Relaxed surfaces of Bi2O3 (P42/n)

Miller indices refer to the conventional cell with roughly a = 7.9 Å, c = 5.7 Å. A slab's termination, or an adsorbate's site, needn't be the most stable one. Unless it was free, the lattice is the bulk crystal's, which may come from another functional.

A (001) slab (16 Bi and 24 O atoms), relaxed in r2SCAN:
40
Lattice="7.7501 0 0 0 7.7501 0 0 0 25.9203" pbc="T T F"
Bi 7.61 1.838 7.427
Bi 0.14 5.912 7.427
O 0 3.875 7.777
O 6.033 1.832 8.727
O 1.717 5.918 8.727
O 1.2 1.372 8.866
O 6.55 6.378 8.866
O 3.875 0 9.255
Bi 1.95 3.753 10.043
Bi 5.8 3.997 10.043
Bi 5.665 0.285 10.187
Bi 2.085 7.465 10.187
O 0 3.875 10.844
O 5.175 2.372 11.34
O 2.575 5.378 11.34
O 2.17 2.381 11.73
O 5.58 5.369 11.73
O 3.875 0 12.174
Bi 0.102 1.971 12.865
Bi 7.648 5.779 12.865
Bi 3.773 1.904 13.055
Bi 3.977 5.846 13.055
O 0 3.875 13.747
O 1.705 1.494 14.19
O 6.045 6.256 14.19
O 6.45 1.503 14.58
O 1.3 6.247 14.58
O 3.875 0 15.076
Bi 5.96 3.59 15.733
Bi 1.79 4.16 15.733
Bi 1.925 0.122 15.878
Bi 5.825 7.628 15.878
O 0 3.875 16.666
O 2.675 2.503 17.054
O 5.076 5.247 17.054
O 5.592 2.043 17.193
O 2.158 5.707 17.193
O 3.875 0 18.144
Bi 4.015 2.037 18.493
Bi 3.735 5.713 18.493

A (001) slab with OH added as an adsorbate (16 Bi, 1 H and 25 O atoms, net moment 1 μB), relaxed in r2SCAN with the first 28 atoms held:
42
Lattice="7.7501 0 0 0 7.7501 0 0 0 25.9203" pbc="T T F"
Bi 7.61 1.838 6.177
Bi 0.14 5.912 6.177
O 0 3.875 6.527
O 6.033 1.832 7.477
O 1.717 5.918 7.477
O 1.2 1.372 7.616
O 6.55 6.378 7.616
O 3.875 0 8.005
Bi 1.95 3.753 8.793
Bi 5.8 3.997 8.793
Bi 5.665 0.285 8.937
Bi 2.085 7.465 8.937
O 0 3.875 9.594
O 5.175 2.372 10.09
O 2.575 5.378 10.09
O 2.17 2.381 10.48
O 5.58 5.369 10.48
O 3.875 0 10.924
Bi 0.102 1.971 11.615
Bi 7.648 5.779 11.615
Bi 3.773 1.904 11.805
Bi 3.977 5.846 11.805
O 0 3.875 12.497
O 1.705 1.494 12.94
O 6.045 6.256 12.94
O 6.45 1.503 13.33
O 1.3 6.247 13.33
O 3.875 0 13.826
Bi 1.669 4.307 14.45
Bi 5.877 3.599 14.613
Bi 5.825 7.719 14.623
Bi 2.042 0.281 14.832
O 2.701 2.524 15.448
O 7.693 4.033 15.504
O 2.226 5.828 15.813
O 5.607 1.931 15.872
O 4.752 4.469 16.387
O 3.478 0.233 16.657
Bi 3.94 2.306 17.163
Bi 3.516 5.807 17.449
H 1.431 4.091 17.572
O 2.262 4.091 18.067

A (001) slab with OH added as an adsorbate (16 Bi, 1 H and 25 O atoms, net moment 1 μB), relaxed in r2SCAN with the first 28 atoms held:
42
Lattice="7.7501 0 0 0 7.7501 0 0 0 25.9203" pbc="T T F"
Bi 7.61 1.838 6.177
Bi 0.14 5.912 6.177
O 0 3.875 6.527
O 6.033 1.832 7.477
O 1.717 5.918 7.477
O 1.2 1.372 7.616
O 6.55 6.378 7.616
O 3.875 0 8.005
Bi 1.95 3.753 8.793
Bi 5.8 3.997 8.793
Bi 5.665 0.285 8.937
Bi 2.085 7.465 8.937
O 0 3.875 9.594
O 5.175 2.372 10.09
O 2.575 5.378 10.09
O 2.17 2.381 10.48
O 5.58 5.369 10.48
O 3.875 0 10.924
Bi 0.102 1.971 11.615
Bi 7.648 5.779 11.615
Bi 3.773 1.904 11.805
Bi 3.977 5.846 11.805
O 0 3.875 12.497
O 1.705 1.494 12.94
O 6.045 6.256 12.94
O 6.45 1.503 13.33
O 1.3 6.247 13.33
O 3.875 0 13.826
Bi 1.98 0.213 14.643
Bi 1.435 4.392 14.571
Bi 5.578 3.659 14.741
Bi 5.883 7.723 14.672
O 7.375 4.367 15.515
O 2.519 1.974 15.811
O 5.533 1.891 15.869
O 2.018 6.029 15.939
O 4.378 4.375 16.364
O 4.533 7.449 16.83
Bi 3.927 1.707 17.35
Bi 3.389 5.871 17.536
H 1.437 0.39 18.218
O 2.378 0.197 18.269

A (001) slab (16 Bi and 24 O atoms), relaxed in r2SCAN with the first 28 atoms held:
40
Lattice="7.7501 0 0 0 7.7501 0 0 0 25.9203" pbc="T T F"
Bi 7.61 1.838 6.177
Bi 0.14 5.912 6.177
O 0 3.875 6.527
O 6.033 1.832 7.477
O 1.717 5.918 7.477
O 1.2 1.372 7.616
O 6.55 6.378 7.616
O 3.875 0 8.005
Bi 1.95 3.753 8.793
Bi 5.8 3.997 8.793
Bi 5.665 0.285 8.937
Bi 2.085 7.465 8.937
O 0 3.875 9.594
O 5.175 2.372 10.09
O 2.575 5.378 10.09
O 2.17 2.381 10.48
O 5.58 5.369 10.48
O 3.875 0 10.924
Bi 0.102 1.971 11.615
Bi 7.648 5.779 11.615
Bi 3.773 1.904 11.805
Bi 3.977 5.846 11.805
O 0 3.875 12.497
O 1.705 1.494 12.94
O 6.045 6.256 12.94
O 6.45 1.503 13.33
O 1.3 6.247 13.33
O 3.875 0 13.826
Bi 6.015 3.509 14.484
Bi 1.82 4.226 14.466
Bi 1.946 0.184 14.655
Bi 5.809 7.646 14.683
O 0.034 3.889 15.415
O 2.728 2.322 15.646
O 5.725 1.895 15.847
O 2.198 5.726 15.952
O 4.76 4.339 16.52
O 4.259 7.593 16.752
Bi 4.121 2.172 17.12
Bi 3.587 5.784 17.459

A (001) slab (16 Bi and 24 O atoms), relaxed in HSE06+D4 with the first 28 atoms held:
40
Lattice="7.7501 0 0 0 7.7501 0 0 0 25.9203" pbc="T T F"
Bi 7.61 1.838 6.177
Bi 0.14 5.912 6.177
O 0 3.875 6.527
O 6.033 1.832 7.477
O 1.717 5.918 7.477
O 1.2 1.372 7.616
O 6.55 6.378 7.616
O 3.875 0 8.005
Bi 1.95 3.753 8.793
Bi 5.8 3.997 8.793
Bi 5.665 0.285 8.937
Bi 2.085 7.465 8.937
O 0 3.875 9.594
O 5.175 2.372 10.09
O 2.575 5.378 10.09
O 2.17 2.381 10.48
O 5.58 5.369 10.48
O 3.875 0 10.924
Bi 0.102 1.971 11.615
Bi 7.648 5.779 11.615
Bi 3.773 1.904 11.805
Bi 3.977 5.846 11.805
O 0 3.875 12.497
O 1.705 1.494 12.94
O 6.045 6.256 12.94
O 6.45 1.503 13.33
O 1.3 6.247 13.33
O 3.875 0 13.826
Bi 6.054 3.486 14.426
Bi 1.851 4.163 14.463
Bi 1.937 0.135 14.609
Bi 5.791 7.647 14.676
O 0.06 3.816 15.369
O 2.711 2.366 15.633
O 5.694 1.897 15.791
O 2.208 5.691 15.908
O 4.757 4.335 16.516
O 4.267 7.577 16.699
Bi 4.124 2.206 17.068
Bi 3.585 5.789 17.409

A (001) slab with OH added as an adsorbate (16 Bi, 1 H and 25 O atoms, net moment 1 μB), relaxed in HSE06+D4 with the first 28 atoms held:
42
Lattice="7.7501 0 0 0 7.7501 0 0 0 25.9203" pbc="T T F"
Bi 7.61 1.838 6.177
Bi 0.14 5.912 6.177
O 0 3.875 6.527
O 6.033 1.832 7.477
O 1.717 5.918 7.477
O 1.2 1.372 7.616
O 6.55 6.378 7.616
O 3.875 0 8.005
Bi 1.95 3.753 8.793
Bi 5.8 3.997 8.793
Bi 5.665 0.285 8.937
Bi 2.085 7.465 8.937
O 0 3.875 9.594
O 5.175 2.372 10.09
O 2.575 5.378 10.09
O 2.17 2.381 10.48
O 5.58 5.369 10.48
O 3.875 0 10.924
Bi 0.102 1.971 11.615
Bi 7.648 5.779 11.615
Bi 3.773 1.904 11.805
Bi 3.977 5.846 11.805
O 0 3.875 12.497
O 1.705 1.494 12.94
O 6.045 6.256 12.94
O 6.45 1.503 13.33
O 1.3 6.247 13.33
O 3.875 0 13.826
Bi 1.648 4.343 14.465
Bi 5.869 3.622 14.583
Bi 5.822 7.733 14.595
Bi 2.044 0.31 14.816
O 2.686 2.605 15.387
O 7.676 4.036 15.477
O 5.569 1.957 15.819
O 2.212 5.849 15.806
O 4.766 4.541 16.293
O 3.427 0.297 16.641
Bi 3.92 2.333 17.096
Bi 3.541 5.835 17.39
H 1.44 4.169 17.632
O 2.3 4.158 18.069

A (001) slab with OH added as an adsorbate (16 Bi, 1 H and 25 O atoms, net moment 1 μB), relaxed in HSE06+D4 with the first 28 atoms held:
42
Lattice="7.7501 0 0 0 7.7501 0 0 0 25.9203" pbc="T T F"
Bi 7.61 1.838 6.177
Bi 0.14 5.912 6.177
O 0 3.875 6.527
O 6.033 1.832 7.477
O 1.717 5.918 7.477
O 1.2 1.372 7.616
O 6.55 6.378 7.616
O 3.875 0 8.005
Bi 1.95 3.753 8.793
Bi 5.8 3.997 8.793
Bi 5.665 0.285 8.937
Bi 2.085 7.465 8.937
O 0 3.875 9.594
O 5.175 2.372 10.09
O 2.575 5.378 10.09
O 2.17 2.381 10.48
O 5.58 5.369 10.48
O 3.875 0 10.924
Bi 0.102 1.971 11.615
Bi 7.648 5.779 11.615
Bi 3.773 1.904 11.805
Bi 3.977 5.846 11.805
O 0 3.875 12.497
O 1.705 1.494 12.94
O 6.045 6.256 12.94
O 6.45 1.503 13.33
O 1.3 6.247 13.33
O 3.875 0 13.826
Bi 1.981 0.2 14.598
Bi 5.576 3.659 14.633
Bi 1.413 4.421 14.585
Bi 5.872 7.737 14.653
O 7.336 4.357 15.467
O 2.396 1.891 15.844
O 5.42 1.919 15.786
O 1.922 6.077 15.947
O 4.281 4.501 16.089
O 4.503 7.458 16.78
Bi 3.873 1.664 17.3
Bi 3.391 5.85 17.437
H 1.483 0.34 18.235
O 2.422 0.158 18.312
